Relaxed point defects in WTi15Sc4N20 (P4/m)

Each is one defect in a periodic cell, named by the atoms that it adds and removes. Nearby atoms may have rearranged, and its site needn't be the most stable one. Unless it was free, the lattice is the bulk crystal's, which may come from another functional.

One N vacancy (N39Sc8Ti30W2), relaxed in r2SCAN:
79
Lattice="0 0 8.5573 9.585 0 0 0 9.585 0" pbc="T T T"
N 4.793 0 0.002
Ti 5.77 1.872 0.013
N 3.838 2.852 0.001
Ti 1.872 3.815 0.013
N 6.733 3.838 0.001
N 0 4.793 0.002
N 2.852 5.747 0.001
Ti 7.714 5.77 0.013
N 5.747 6.733 0.001
Ti 3.815 7.714 0.013
W 0 0 0.143
Ti 4.793 0 2.139
N 2.864 0.907 2.139
Ti 7.726 0.936 2.139
Ti 0.936 1.859 2.139
N 5.786 1.855 2.139
Sc 3.817 2.855 2.139
N 8.678 2.864 2.139
N 1.855 3.799 2.139
Sc 6.73 3.817 2.139
Ti 0 4.793 2.139
N 4.793 4.793 2.139
Sc 2.855 5.768 2.139
N 7.73 5.786 2.139
N 0.907 6.722 2.139
Sc 5.768 6.73 2.139
N 3.799 7.73 2.139
Ti 8.649 7.726 2.139
Ti 1.859 8.649 2.139
N 6.722 8.678 2.139
W 0 0 4.135
N 4.793 0 4.277
Ti 2.869 0.941 4.287
N 7.672 0.958 4.283
N 0.958 1.913 4.283
Ti 5.77 1.872 4.266
N 3.838 2.852 4.277
Ti 8.644 2.869 4.287
Ti 1.872 3.815 4.266
N 6.733 3.838 4.277
N 0 4.793 4.277
Ti 4.793 4.793 4.287
N 2.852 5.747 4.277
Ti 7.714 5.77 4.266
Ti 0.941 6.716 4.287
N 5.747 6.733 4.277
Ti 3.815 7.714 4.266
N 8.627 7.672 4.283
N 1.913 8.627 4.283
Ti 6.716 8.644 4.287
N 0 0 6.418
Ti 4.793 0 6.418
N 2.857 0.908 6.418
Ti 7.712 0.944 6.418
Ti 0.944 1.873 6.418
N 5.786 1.855 6.418
Sc 3.819 2.852 6.418
N 8.677 2.857 6.418
N 1.855 3.799 6.418
Sc 6.733 3.819 6.418
Ti 0 4.793 6.418
N 4.793 4.793 6.418
Sc 2.852 5.766 6.418
N 7.73 5.786 6.418
N 0.908 6.728 6.418
Sc 5.766 6.733 6.418
N 3.799 7.73 6.418
Ti 8.641 7.712 6.418
Ti 1.873 8.641 6.418
N 6.728 8.677 6.418
Ti 2.869 0.941 8.549
Ti 8.644 2.869 8.549
Ti 4.793 4.793 8.549
Ti 0.941 6.716 8.549
Ti 6.716 8.644 8.549
N 7.672 0.958 8.553
N 0.958 1.913 8.553
N 8.627 7.672 8.553
N 1.913 8.627 8.553
